Relaxed structures from a DFT study of these cases:
- the reaction O-H* + MoO2Cl2 → O-MoO2Cl* + HCl at a full inhibitor layer of (dimethylamino)trimethylsilane (bound by SiMe3(NMe2) + H* → SiC3H9* + C2H7N; 2.7 per nm²), less one molecule per cell, on amorphous Al2O3 with 7.2 OH per nm²
- MoO2Cl2 adsorbed on a full inhibitor layer of (dimethylamino)trimethylsilane (bound by SiMe3(NMe2) + H* → SiC3H9* + C2H7N; 2.7 per nm²), less one molecule per cell, on amorphous Al2O3 with 7.2 OH per nm²
- the reaction O-[C3H9Si]* + MoO2Cl2 → O-MoOCl2(O[C3H9Si])* at a full inhibitor layer of (dimethylamino)trimethylsilane (bound by SiMe3(NMe2) + H* → SiC3H9* + C2H7N; 2.7 per nm²), less one molecule per cell, on amorphous Al2O3 with 7.2 OH per nm²
- the reaction O-H* + MoO2Cl2 → O-MoO2Cl* + HCl at a full inhibitor layer of (dimethylamino)trimethylsilane (bound by SiMe3(NMe2) + H* → SiC3H9* + C2H7N; 2.7 per nm²) on amorphous Al2O3 with 7.2 OH per nm²
- MoO2Cl2 adsorbed on a full inhibitor layer of (dimethylamino)trimethylsilane (bound by SiMe3(NMe2) + H* → SiC3H9* + C2H7N; 2.7 per nm²) on amorphous Al2O3 with 7.2 OH per nm²
- the reaction O-[C3H9Si]* + MoO2Cl2 → O-MoOCl2(O[C3H9Si])* at a full inhibitor layer of (dimethylamino)trimethylsilane (bound by SiMe3(NMe2) + H* → SiC3H9* + C2H7N; 2.7 per nm²) on amorphous Al2O3 with 7.2 OH per nm²

They can include metastable forms and reference structures, such as a clean host or a free molecule. Learned potentials proposed many of the starting structures, and made any amorphous part.

A slab (Al36C9Cl2H38MoO63Si3), relaxed in r2SCAN+rVV10 with the first 52 atoms held:
152
Lattice="10.3634 0 0 -0.0736 10.699 0 0 0 30" pbc="T T F"
H 0.559 4.656 6
H 9.607 0.713 6.199
H 5.632 10.403 6.731
O 0.467 5.129 6.829
O 9.748 10.666 6.761
H 9.216 6.821 7.071
O 5.081 10.394 7.52
H 5.85 3.325 7.611
H 1.074 0.032 7.696
O 8.667 6.339 7.703
O 9.895 2.857 7.856
O 7.309 9.059 7.923
O 7.394 1.112 8.008
O 5.21 2.731 8.013
O 2.407 3.369 8.13
Al 9.449 4.684 8.081
Al 1.776 5.05 8.104
O 2.843 6.349 8.106
Al 8.641 10.293 8.097
O 1.708 0.529 8.281
Al 1.059 2.227 8.485
Al 5.694 1.061 8.626
O 7.882 4.029 8.639
O 9.609 8.793 8.656
Al 8.473 2.212 8.85
Al 5.698 9.097 8.78
Al 8.071 7.672 8.858
O 3.776 9.044 9.201
Al 3.864 3.176 9.336
O 0.419 4.942 9.326
O 9.387 0.712 9.424
Al 3.141 7.388 9.432
O 4.031 1.361 9.509
O 6.329 7.542 9.528
Al 2.936 10.63 9.5
O 5.972 10.427 9.972
Al 6.879 4.149 10.114
O 0.801 2.328 10.245
O 5.134 4.168 10.174
Al 10.305 8.272 10.16
O 1.593 7.613 10.329
O 9.011 7.104 10.36
O 7.605 2.534 10.503
O 2.728 4.054 10.619
Al 0.226 0.58 10.739
O 4.096 6.629 10.674
Al 0.954 4.024 10.781
O 1.936 10.629 10.955
O 7.274 5.504 11.122
Al 5.875 6.843 11.183
O 9.971 9.604 11.252
Al 4.009 4.947 11.604
Al 5.878 10.124 11.642
Al 8.89 5.923 11.7
O 10.063 4.549 11.954
Al 8.007 1.814 12.092
Al 2 7.286 12.085
O 9.728 1.307 12.21
O 6.37 8.455 12.186
O 4.381 10.538 12.511
O 6.874 0.551 12.586
O 2.471 5.653 12.556
O 5.239 5.966 12.609
O 0.293 7.456 12.684
Al 2.544 10.392 12.699
O 4.494 3.597 12.807
Al 10.092 9.153 12.901
O 2.758 8.528 13.087
O 7.608 3.113 13.18
O 2.292 1.439 13.307
O 8.629 5.942 13.503
O 0.891 10.233 13.536
Al 0.369 1.218 13.733
Al 3.499 2.551 13.791
Al 6.014 3.332 13.815
Al 9.697 4.348 13.829
Al 7.077 8.521 13.86
Al 5.35 0.231 14.047
O 8.826 8.628 13.968
Al 2.254 5.404 14.289
Al 5.149 6.143 14.31
O 0.203 2.883 14.382
Al 9.967 7.06 14.444
O 5.045 1.908 14.499
O 0.552 5.526 14.53
H 1.612 3.347 14.835
O 2.57 3.723 14.783
O 6.507 7.149 14.769
O 6.601 9.979 14.794
O 6.038 4.721 14.927
O 3.512 6.537 14.854
O 3.843 10.007 14.925
O 9.428 0.822 14.964
Al 2.871 8.318 14.969
Al 7.649 5.64 15.092
O 1.026 8.023 15.224
O 8.643 4.177 15.344
Al 8.005 10.673 15.702
Al 9.199 2.513 15.764
O 8.861 6.777 15.932
H 3.798 10.205 15.873
O 7.562 1.632 16.219
H 0.944 8.054 16.187
H 8.551 7.61 16.334
O 3.091 8.39 16.729
H 6.989 1.912 16.946
O 8.363 9.522 16.939
H 0.376 5.545 16.97
H 6.19 7.375 17.214
Cl 2.898 1.746 17.257
O 10.027 2.566 17.279
H 5.05 6.005 17.266
H 1.883 4.806 17.541
H 1.108 9.444 17.736
H 0.566 0.408 17.773
C 0.874 5.109 17.836
C 5.385 6.907 17.784
H 5.363 10.21 17.785
Si 3.986 8.123 18.057
H 8.019 4.856 18.214
O 5.859 2.418 18.255
C 0.468 10.14 18.283
Si 9.045 9.635 18.439
Si 10.208 3.678 18.452
H 0.97 5.882 18.601
H 9.329 7.181 18.65
C 4.757 9.753 18.574
H 5.791 6.585 18.747
Mo 4.278 2.575 18.821
O 3.976 4.217 18.925
H 3.944 10.429 18.852
H 8.461 1.238 18.997
C 8.548 4.339 19.02
C 8.888 7.971 19.261
H 0.914 10.28 19.273
H 7.906 3.532 19.377
H 7.843 7.704 19.436
C 8.287 0.263 19.457
H 2.805 6.467 19.489
C 2.966 7.544 19.514
H 5.393 9.624 19.452
H 7.211 0.121 19.56
H 1.372 2.104 19.645
H 1.994 8.037 19.562
H 8.671 5.053 19.839
C 0.67 2.885 19.943
H 9.401 7.965 20.227
H 3.501 7.771 20.441
H 8.72 0.291 20.461
H 1.208 3.625 20.543
H 10.3 2.404 20.596
Cl 4.156 1.752 20.909

A slab (Al36C9Cl2H38MoO63Si3), relaxed in r2SCAN+rVV10 with the first 52 atoms held:
152
Lattice="10.3634 0 0 -0.0736 10.699 0 0 0 30" pbc="T T F"
H 0.559 4.656 6
H 9.607 0.713 6.199
H 5.632 10.403 6.731
O 0.467 5.129 6.829
O 9.748 10.666 6.761
H 9.216 6.821 7.071
O 5.081 10.394 7.52
H 5.85 3.325 7.611
H 1.074 0.032 7.696
O 8.667 6.339 7.703
O 9.895 2.857 7.856
O 7.309 9.059 7.923
O 7.394 1.112 8.008
O 5.21 2.731 8.013
O 2.407 3.369 8.13
Al 9.449 4.684 8.081
Al 1.776 5.05 8.104
O 2.843 6.349 8.106
Al 8.641 10.293 8.097
O 1.708 0.529 8.281
Al 1.059 2.227 8.485
Al 5.694 1.061 8.626
O 7.882 4.029 8.639
O 9.609 8.793 8.656
Al 8.473 2.212 8.85
Al 5.698 9.097 8.78
Al 8.071 7.672 8.858
O 3.776 9.044 9.201
Al 3.864 3.176 9.336
O 0.419 4.942 9.326
O 9.387 0.712 9.424
Al 3.141 7.388 9.432
O 4.031 1.361 9.509
O 6.329 7.542 9.528
Al 2.936 10.63 9.5
O 5.972 10.427 9.972
Al 6.879 4.149 10.114
O 0.801 2.328 10.245
O 5.134 4.168 10.174
Al 10.305 8.272 10.16
O 1.593 7.613 10.329
O 9.011 7.104 10.36
O 7.605 2.534 10.503
O 2.728 4.054 10.619
Al 0.226 0.58 10.739
O 4.096 6.629 10.674
Al 0.954 4.024 10.781
O 1.936 10.629 10.955
O 7.274 5.504 11.122
Al 5.875 6.843 11.183
O 9.971 9.604 11.252
Al 4.009 4.947 11.604
Al 5.877 10.121 11.642
Al 8.891 5.925 11.702
O 10.065 4.551 11.956
Al 8.007 1.813 12.092
Al 1.994 7.281 12.082
O 9.729 1.313 12.205
O 6.368 8.453 12.194
O 4.381 10.537 12.512
O 6.874 0.55 12.585
O 2.47 5.65 12.557
O 5.238 5.97 12.612
O 0.286 7.446 12.676
Al 2.543 10.395 12.694
O 4.493 3.598 12.807
Al 10.094 9.146 12.902
O 2.747 8.532 13.076
O 7.607 3.113 13.177
O 2.297 1.438 13.306
O 8.626 5.937 13.507
O 0.886 10.239 13.532
Al 0.369 1.225 13.725
Al 3.503 2.55 13.795
Al 6.014 3.333 13.811
Al 9.702 4.347 13.83
Al 7.076 8.521 13.872
Al 5.358 0.23 14.049
O 8.824 8.617 13.963
Al 2.255 5.397 14.292
Al 5.145 6.146 14.313
O 0.219 2.889 14.376
Al 9.96 7.055 14.447
O 5.052 1.907 14.498
O 0.554 5.526 14.54
H 1.606 3.341 14.825
O 2.572 3.716 14.79
O 3.503 6.546 14.849
O 6.499 7.154 14.795
O 6.618 9.99 14.801
O 6.041 4.723 14.919
Al 2.85 8.323 14.95
O 3.868 9.989 14.924
O 9.418 0.845 14.951
Al 7.651 5.632 15.089
O 1 8.042 15.197
O 8.646 4.167 15.345
Al 8.024 10.677 15.71
Al 9.218 2.517 15.777
O 8.861 6.762 15.939
H 3.841 10.146 15.881
H 0.899 8.174 16.15
O 7.594 1.623 16.292
H 8.559 7.601 16.337
O 3.02 8.42 16.712
O 8.457 9.505 16.9
H 5.543 6.443 17.02
H 7.064 1.874 17.058
H 0.627 5.589 17.179
O 10.095 2.576 17.264
Cl 3.087 1.788 17.417
H 6.101 9.063 17.36
H 2.015 4.553 17.522
H 4.109 5.548 17.552
H 1.179 9.515 17.744
H 0.576 0.457 17.771
C 4.786 6.366 17.805
C 1.106 4.982 17.953
Si 3.94 8.031 17.992
H 5.006 10.288 18.008
C 5.343 9.254 18.121
H 8.208 4.949 18.19
C 0.507 10.189 18.279
Si 9.11 9.612 18.415
Si 10.294 3.625 18.488
O 5.977 2.375 18.569
H 9.587 7.186 18.621
H 5.316 6.105 18.725
H 1.399 5.634 18.778
C 8.662 4.38 19.006
H 8.459 1.176 19.067
H 5.828 9.18 19.096
Mo 4.407 2.25 19.173
H 7.975 7.553 19.228
C 9.005 7.919 19.185
H 7.955 3.605 19.311
H 0.936 10.343 19.274
C 8.296 0.175 19.47
H 1.947 7.667 19.46
H 7.223 0.013 19.551
C 2.95 8.081 19.578
H 1.455 2.089 19.769
H 8.791 5.063 19.849
H 2.842 9.109 19.933
C 0.604 2.734 19.998
O 4.392 0.953 20.234
H 9.395 7.933 20.207
Cl 3.91 4.104 20.329
H 10.2 2.091 20.432
H 3.46 7.517 20.363
H 8.713 0.157 20.481
H 0.912 3.446 20.767

A slab (Al36C9Cl2H38MoO63Si3), relaxed in r2SCAN+rVV10 with the first 52 atoms held:
152
Lattice="10.3634 0 0 -0.0736 10.699 0 0 0 30" pbc="T T F"
H 0.559 4.656 6
H 9.607 0.713 6.199
H 5.632 10.403 6.731
O 0.467 5.129 6.829
O 9.748 10.666 6.761
H 9.216 6.821 7.071
O 5.081 10.394 7.52
H 5.85 3.325 7.611
H 1.074 0.032 7.696
O 8.667 6.339 7.703
O 9.895 2.857 7.856
O 7.309 9.059 7.923
O 7.394 1.112 8.008
O 5.21 2.731 8.013
O 2.407 3.369 8.13
Al 9.449 4.684 8.081
Al 1.776 5.05 8.104
O 2.843 6.349 8.106
Al 8.641 10.293 8.097
O 1.708 0.529 8.281
Al 1.059 2.227 8.485
Al 5.694 1.061 8.626
O 7.882 4.029 8.639
O 9.609 8.793 8.656
Al 8.473 2.212 8.85
Al 5.698 9.097 8.78
Al 8.071 7.672 8.858
O 3.776 9.044 9.201
Al 3.864 3.176 9.336
O 0.419 4.942 9.326
O 9.387 0.712 9.424
Al 3.141 7.388 9.432
O 4.031 1.361 9.509
O 6.329 7.542 9.528
Al 2.936 10.63 9.5
O 5.972 10.427 9.972
Al 6.879 4.149 10.114
O 0.801 2.328 10.245
O 5.134 4.168 10.174
Al 10.305 8.272 10.16
O 1.593 7.613 10.329
O 9.011 7.104 10.36
O 7.605 2.534 10.503
O 2.728 4.054 10.619
Al 0.226 0.58 10.739
O 4.096 6.629 10.674
Al 0.954 4.024 10.781
O 1.936 10.629 10.955
O 7.274 5.504 11.122
Al 5.875 6.843 11.183
O 9.971 9.604 11.252
Al 4.009 4.947 11.604
Al 5.878 10.12 11.641
Al 8.891 5.925 11.702
O 10.065 4.551 11.956
Al 8.007 1.813 12.092
Al 1.995 7.282 12.082
O 9.728 1.31 12.206
O 6.37 8.453 12.195
O 4.38 10.538 12.507
O 6.872 0.55 12.586
O 2.471 5.651 12.557
O 5.238 5.971 12.613
O 0.287 7.447 12.678
Al 2.544 10.394 12.693
O 4.495 3.598 12.804
Al 10.094 9.147 12.902
O 2.75 8.531 13.076
O 7.609 3.113 13.178
O 2.297 1.438 13.306
O 8.625 5.938 13.507
O 0.887 10.237 13.532
Al 0.369 1.223 13.726
Al 3.505 2.549 13.79
Al 6.015 3.333 13.81
Al 9.703 4.347 13.83
Al 7.076 8.518 13.872
Al 5.359 0.23 14.042
O 8.825 8.619 13.966
Al 2.255 5.401 14.29
Al 5.147 6.145 14.315
O 0.213 2.885 14.378
Al 9.962 7.056 14.447
O 5.053 1.907 14.494
O 0.554 5.525 14.538
H 1.62 3.345 14.837
O 2.578 3.72 14.787
O 3.506 6.546 14.849
O 6.5 7.152 14.797
O 6.613 9.986 14.799
O 6.041 4.721 14.92
O 3.87 9.988 14.918
O 9.419 0.837 14.952
Al 2.859 8.324 14.951
Al 7.651 5.632 15.093
O 1.009 8.037 15.202
O 8.646 4.168 15.347
Al 8.018 10.674 15.704
Al 9.213 2.514 15.771
O 8.863 6.765 15.94
H 3.848 10.149 15.874
H 0.908 8.158 16.156
O 7.583 1.624 16.271
H 8.556 7.602 16.337
O 3.044 8.427 16.714
O 8.428 9.505 16.907
H 7.031 1.884 17.019
H 5.629 6.512 17.095
H 0.626 5.615 17.17
Cl 3.039 1.66 17.285
O 10.08 2.562 17.262
H 2.007 4.533 17.396
H 4.162 5.579 17.447
H 6.057 9.181 17.507
H 0.575 0.438 17.748
H 1.164 9.488 17.736
C 4.809 6.379 17.807
C 1.134 4.968 17.891
Si 3.918 8.014 18.018
H 8.244 4.957 18.224
H 4.882 10.302 18.207
C 5.273 9.281 18.262
C 0.499 10.174 18.266
Si 9.095 9.619 18.414
O 5.894 2.404 18.48
Si 10.328 3.623 18.465
H 9.557 7.196 18.637
H 1.495 5.578 18.721
H 5.252 6.053 18.752
H 8.465 1.201 19.015
Mo 4.3 2.314 19.022
C 8.713 4.383 19.027
H 7.949 7.572 19.248
C 8.98 7.934 19.2
H 5.743 9.167 19.242
H 8.009 3.61 19.343
H 0.929 10.332 19.259
C 8.299 0.212 19.448
H 1.86 7.587 19.376
H 7.225 0.051 19.533
O 3.866 3.856 19.502
C 2.859 7.985 19.562
H 1.455 2.002 19.656
H 8.863 5.063 19.87
C 0.705 2.74 19.951
H 2.737 8.99 19.97
H 9.376 7.951 20.219
H 3.328 7.368 20.333
H 8.719 0.221 20.458
H 10.302 2.191 20.503
H 1.17 3.45 20.64
Cl 4.196 0.965 20.816

A slab (Al36C9H38O61Si3), relaxed in r2SCAN+rVV10 with the first 52 atoms held:
147
Lattice="10.3634 0 0 -0.0736 10.699 0 0 0 27.5" pbc="T T F"
H 0.559 4.656 6
H 9.607 0.713 6.199
H 5.632 10.403 6.731
O 0.467 5.129 6.829
O 9.748 10.666 6.761
H 9.216 6.821 7.071
O 5.081 10.394 7.52
H 5.85 3.325 7.611
H 1.074 0.032 7.696
O 8.667 6.339 7.703
O 9.895 2.857 7.856
O 7.309 9.059 7.923
O 7.394 1.112 8.008
O 5.21 2.731 8.013
O 2.407 3.369 8.13
Al 9.449 4.684 8.081
Al 1.776 5.05 8.104
O 2.843 6.349 8.106
Al 8.641 10.293 8.097
O 1.708 0.529 8.281
Al 1.059 2.227 8.485
Al 5.694 1.061 8.626
O 7.882 4.029 8.639
O 9.609 8.793 8.656
Al 8.473 2.212 8.85
Al 5.698 9.097 8.78
Al 8.071 7.672 8.858
O 3.776 9.044 9.201
Al 3.864 3.176 9.336
O 0.419 4.942 9.326
O 9.387 0.712 9.424
Al 3.141 7.388 9.432
O 4.031 1.361 9.509
O 6.329 7.542 9.528
Al 2.936 10.63 9.5
O 5.972 10.427 9.972
Al 6.879 4.149 10.114
O 0.801 2.328 10.245
O 5.134 4.168 10.174
Al 10.305 8.272 10.16
O 1.593 7.613 10.329
O 9.011 7.104 10.36
O 7.605 2.534 10.503
O 2.728 4.054 10.619
Al 0.226 0.58 10.739
O 4.096 6.629 10.674
Al 0.954 4.024 10.781
O 1.936 10.629 10.955
O 7.274 5.504 11.122
Al 5.875 6.843 11.183
O 9.971 9.604 11.252
Al 4.009 4.947 11.604
Al 5.878 10.118 11.638
Al 8.89 5.925 11.7
O 10.065 4.554 11.954
Al 8.001 1.815 12.093
Al 1.999 7.282 12.085
O 9.722 1.308 12.204
O 6.373 8.454 12.189
O 4.382 10.542 12.496
O 6.871 0.546 12.591
O 2.475 5.651 12.566
O 5.241 5.967 12.612
O 0.293 7.455 12.684
Al 2.548 10.397 12.701
O 4.486 3.603 12.812
Al 10.096 9.152 12.902
O 2.756 8.53 13.081
O 7.591 3.114 13.174
O 2.291 1.446 13.298
O 8.632 5.945 13.503
O 0.888 10.241 13.537
Al 0.367 1.227 13.721
Al 3.496 2.553 13.796
Al 6.005 3.343 13.815
Al 9.709 4.358 13.827
Al 7.078 8.523 13.865
Al 5.361 0.243 14.029
O 8.825 8.631 13.967
Al 2.262 5.4 14.303
Al 5.149 6.152 14.314
O 0.21 2.891 14.365
Al 9.97 7.061 14.45
O 5.046 1.913 14.503
O 0.559 5.528 14.54
O 2.576 3.716 14.808
O 6.507 7.153 14.779
O 6.602 9.985 14.802
O 9.409 0.847 14.946
H 1.618 3.345 14.852
O 6.037 4.729 14.932
O 3.513 6.547 14.86
O 3.828 10.038 14.891
Al 2.865 8.33 14.958
Al 7.652 5.642 15.087
O 1.019 8.032 15.215
O 8.641 4.172 15.334
Al 8.02 10.665 15.696
Al 9.221 2.525 15.759
H 3.758 10.281 15.826
O 8.867 6.766 15.934
H 0.936 8.104 16.176
O 7.585 1.621 16.273
H 8.562 7.599 16.341
O 3.065 8.428 16.709
O 8.439 9.502 16.9
H 6.989 1.879 16.978
H 0.657 5.567 17.078
O 10.107 2.593 17.231
H 6.242 7.966 17.212
H 5.227 10.659 17.431
H 2.081 4.615 17.532
H 1.201 9.667 17.56
H 0.569 0.595 17.661
H 5.332 6.52 17.705
C 1.129 5.015 17.895
H 3.68 0.36 18.049
C 5.546 7.566 17.951
Si 3.978 8.584 18.039
C 0.547 10.316 18.145
H 8.264 4.937 18.229
C 4.471 10.401 18.183
Si 9.199 9.617 18.363
Si 0.001 3.632 18.453
H 9.876 7.225 18.482
H 1.347 5.716 18.703
H 6.049 7.573 18.923
C 8.726 4.348 19.026
H 8.246 1.052 19.096
C 9.302 7.912 19.107
H 1.025 10.459 19.119
H 4.904 10.636 19.158
H 8.029 3.555 19.314
H 8.315 7.47 19.25
C 8.277 0.032 19.488
H 1.763 2.295 19.58
H 3.042 6.957 19.639
C 3.049 8.047 19.57
H 2.014 8.389 19.577
H 7.179 10.369 19.598
C 0.809 2.735 19.882
H 8.848 5.007 19.888
H 9.793 7.952 20.083
H 0.179 1.929 20.262
H 8.722 0.079 20.486
H 3.537 8.428 20.471
H 1.008 3.423 20.708

A slab (Al36C9Cl2H38MoO63Si3), relaxed in r2SCAN+rVV10 with the first 52 atoms held:
152
Lattice="10.3634 0 0 -0.0736 10.699 0 0 0 30" pbc="T T F"
H 0.559 4.656 6
H 9.607 0.713 6.199
H 5.632 10.403 6.731
O 0.467 5.129 6.829
O 9.748 10.666 6.761
H 9.216 6.821 7.071
O 5.081 10.394 7.52
H 5.85 3.325 7.611
H 1.074 0.032 7.696
O 8.667 6.339 7.703
O 9.895 2.857 7.856
O 7.309 9.059 7.923
O 7.394 1.112 8.008
O 5.21 2.731 8.013
O 2.407 3.369 8.13
Al 9.449 4.684 8.081
Al 1.776 5.05 8.104
O 2.843 6.349 8.106
Al 8.641 10.293 8.097
O 1.708 0.529 8.281
Al 1.059 2.227 8.485
Al 5.694 1.061 8.626
O 7.882 4.029 8.639
O 9.609 8.793 8.656
Al 8.473 2.212 8.85
Al 5.698 9.097 8.78
Al 8.071 7.672 8.858
O 3.776 9.044 9.201
Al 3.864 3.176 9.336
O 0.419 4.942 9.326
O 9.387 0.712 9.424
Al 3.141 7.388 9.432
O 4.031 1.361 9.509
O 6.329 7.542 9.528
Al 2.936 10.63 9.5
O 5.972 10.427 9.972
Al 6.879 4.149 10.114
O 0.801 2.328 10.245
O 5.134 4.168 10.174
Al 10.305 8.272 10.16
O 1.593 7.613 10.329
O 9.011 7.104 10.36
O 7.605 2.534 10.503
O 2.728 4.054 10.619
Al 0.226 0.58 10.739
O 4.096 6.629 10.674
Al 0.954 4.024 10.781
O 1.936 10.629 10.955
O 7.274 5.504 11.122
Al 5.875 6.843 11.183
O 9.971 9.604 11.252
Al 4.009 4.947 11.604
Al 5.923 10.097 11.623
Al 8.891 5.926 11.716
O 10.057 4.526 11.966
Al 7.993 1.833 12.104
Al 1.966 7.256 12.068
O 9.72 1.329 12.194
O 6.392 8.447 12.19
O 4.395 10.536 12.391
O 6.875 0.55 12.601
O 2.448 5.627 12.56
O 5.224 5.989 12.618
O 0.268 7.447 12.68
Al 2.591 10.377 12.746
O 4.497 3.631 12.805
Al 10.096 9.172 12.926
O 2.699 8.517 13.039
O 7.63 3.178 13.15
O 2.317 1.551 13.166
Al 0.542 1.38 13.523
O 8.612 5.933 13.516
O 0.832 10.348 13.589
Al 3.525 2.593 13.793
Al 6.034 3.384 13.789
Al 5.307 0.264 13.929
Al 9.614 4.28 13.85
Al 7.063 8.544 13.89
O 8.809 8.634 13.957
Al 2.222 5.411 14.296
Al 5.132 6.17 14.323
O 5.07 1.925 14.445
O 0.013 2.736 14.441
Al 9.939 7.032 14.445
O 0.523 5.472 14.548
O 3.525 10.187 14.623
O 3.474 6.571 14.832
O 6.492 7.167 14.8
O 6.35 9.914 14.803
O 2.675 3.762 14.857
O 6.045 4.751 14.9
Al 2.838 8.348 14.93
Al 7.632 5.679 15.124
O 0.998 8.042 15.176
H 1.952 3.397 15.404
O 8.63 4.23 15.398
H 3.213 10.62 15.44
O 8.451 1.172 15.634
O 8.85 6.814 15.949
Al 9.235 2.669 16.019
H 0.801 8.359 16.07
Al 7.309 10.651 16.14
H 8.49 7.647 16.318
O 3.203 8.584 16.624
H 4.192 0.843 17.02
Cl 2.926 1.183 17.016
H 0.192 10.525 17.017
O 6.08 0.83 17.118
O 7.934 9.326 17.067
O 0.128 2.636 17.214
O 5.088 3.458 17.195
H 4.55 5.831 17.294
H 1.714 5.321 17.352
H 5.841 7.057 17.36
H 2.853 3.966 17.482
O 7.765 3.037 17.593
H 0.838 9.003 17.694
Mo 6.198 2.442 17.945
C 4.951 6.668 17.867
C 0.226 9.882 17.901
C 2.078 4.522 18.009
Si 3.734 8.075 18.079
Si 8.85 9.482 18.435
Si 0.667 3.419 18.541
H 5.603 9.659 18.528
H 9.156 5.031 18.559
H 0.769 10.435 18.67
H 5.272 6.273 18.836
H 1.499 7.083 18.803
H 9.068 7.059 18.784
H 2.562 5 18.861
H 8.515 1.163 19.039
C 4.669 9.393 19.021
H 4.084 10.301 19.187
C 9.7 4.47 19.321
C 2.332 7.625 19.25
C 8.733 7.899 19.39
C 8.313 0.191 19.499
H 2.116 1.642 19.603
H 7.25 0.098 19.73
H 7.702 7.7 19.694
H 1.935 8.531 19.713
C 1.262 2.257 19.886
H 8.972 3.869 19.87
H 10.138 5.185 20.022
H 4.919 8.988 20.007
H 2.73 7.003 20.058
H 0.457 1.596 20.215
Cl 5.695 2.5 20.155
H 9.354 7.922 20.289
H 8.845 0.188 20.455
H 1.56 2.855 20.752

A slab (Al36C9ClH37MoO63Si3), relaxed in r2SCAN+rVV10 with the first 52 atoms held:
150
Lattice="10.3634 0 0 -0.0736 10.699 0 0 0 30" pbc="T T F"
H 0.559 4.656 6
H 9.607 0.713 6.199
H 5.632 10.403 6.731
O 0.467 5.129 6.829
O 9.748 10.666 6.761
H 9.216 6.821 7.071
O 5.081 10.394 7.52
H 5.85 3.325 7.611
H 1.074 0.032 7.696
O 8.667 6.339 7.703
O 9.895 2.857 7.856
O 7.309 9.059 7.923
O 7.394 1.112 8.008
O 5.21 2.731 8.013
O 2.407 3.369 8.13
Al 9.449 4.684 8.081
Al 1.776 5.05 8.104
O 2.843 6.349 8.106
Al 8.641 10.293 8.097
O 1.708 0.529 8.281
Al 1.059 2.227 8.485
Al 5.694 1.061 8.626
O 7.882 4.029 8.639
O 9.609 8.793 8.656
Al 8.473 2.212 8.85
Al 5.698 9.097 8.78
Al 8.071 7.672 8.858
O 3.776 9.044 9.201
Al 3.864 3.176 9.336
O 0.419 4.942 9.326
O 9.387 0.712 9.424
Al 3.141 7.388 9.432
O 4.031 1.361 9.509
O 6.329 7.542 9.528
Al 2.936 10.63 9.5
O 5.972 10.427 9.972
Al 6.879 4.149 10.114
O 0.801 2.328 10.245
O 5.134 4.168 10.174
Al 10.305 8.272 10.16
O 1.593 7.613 10.329
O 9.011 7.104 10.36
O 7.605 2.534 10.503
O 2.728 4.054 10.619
Al 0.226 0.58 10.739
O 4.096 6.629 10.674
Al 0.954 4.024 10.781
O 1.936 10.629 10.955
O 7.274 5.504 11.122
Al 5.875 6.843 11.183
O 9.971 9.604 11.252
Al 4.009 4.947 11.604
Al 5.923 10.104 11.626
Al 8.89 5.921 11.709
O 10.05 4.516 11.965
Al 8 1.838 12.101
Al 1.984 7.267 12.072
O 9.728 1.34 12.192
O 6.389 8.442 12.171
O 4.394 10.541 12.401
O 6.877 0.564 12.592
O 2.442 5.626 12.558
O 5.22 5.991 12.616
O 0.286 7.45 12.69
O 4.518 3.619 12.798
Al 2.591 10.395 12.753
Al 10.101 9.173 12.925
O 2.701 8.54 13.05
O 7.673 3.204 13.148
O 2.314 1.587 13.168
Al 0.555 1.393 13.515
O 8.596 5.93 13.508
O 0.828 10.361 13.587
Al 3.547 2.599 13.814
Al 6.061 3.376 13.8
Al 9.551 4.263 13.84
Al 5.301 0.257 13.941
Al 7.06 8.514 13.866
O 8.805 8.618 13.931
Al 2.197 5.422 14.294
Al 5.106 6.163 14.32
O 5.098 1.925 14.447
Al 9.934 7.021 14.432
O 10.302 2.689 14.479
O 0.493 5.439 14.536
O 3.492 10.242 14.655
O 3.451 6.592 14.807
O 6.472 7.158 14.804
O 6.324 9.856 14.759
O 2.753 3.811 14.88
O 6.022 4.749 14.901
Al 2.841 8.378 14.941
Al 7.603 5.697 15.123
O 1.001 8.021 15.195
O 8.568 4.237 15.416
H 3.296 0.035 15.458
O 8.09 1.287 15.574
H 2.262 3.427 15.625
Al 9.096 2.623 15.899
O 8.846 6.818 15.931
H 0.817 8.239 16.119
Al 7.212 10.607 16.139
H 8.522 7.669 16.301
O 3.184 1.551 16.526
O 3.256 8.57 16.629
O 8.126 9.377 16.947
O 5.828 0.449 17.065
H 0.335 0.362 17.202
H 0.642 5.442 17.247
H 3.586 5.462 17.177
H 5.248 6.037 17.238
O 5.264 3.205 17.333
O 9.84 2.59 17.433
Mo 4.606 1.669 17.519
H 1.047 9.498 17.521
H 1.883 4.27 17.749
C 4.28 6.075 17.747
C 0.341 10.235 17.911
Si 3.753 7.851 18.012
C 1.013 4.846 18.087
H 6.114 8.642 18.087
H 8.085 5.046 18.32
Si 9.006 9.587 18.34
H 9.569 7.173 18.592
Si 10.092 3.62 18.668
H 4.431 5.584 18.713
C 5.265 8.628 18.771
H 0.815 10.648 18.807
H 1.37 5.518 18.867
H 8.188 1.118 18.973
H 1.439 7.666 18.998
C 8.477 4.438 19.139
H 5.099 9.639 19.14
C 9.092 7.941 19.206
C 2.431 7.965 19.331
C 8.208 0.126 19.432
H 7.725 3.681 19.378
H 8.089 7.586 19.449
H 5.546 8.014 19.634
H 7.11 10.512 19.643
Cl 4.046 1.426 19.698
H 2.358 8.991 19.703
H 1.303 2.141 19.876
H 8.583 5.088 20.01
H 9.657 8.018 20.138
C 0.42 2.722 20.15
H 2.704 7.329 20.178
H 8.73 0.218 20.388
H 10.056 2.042 20.595
H 0.722 3.436 20.922
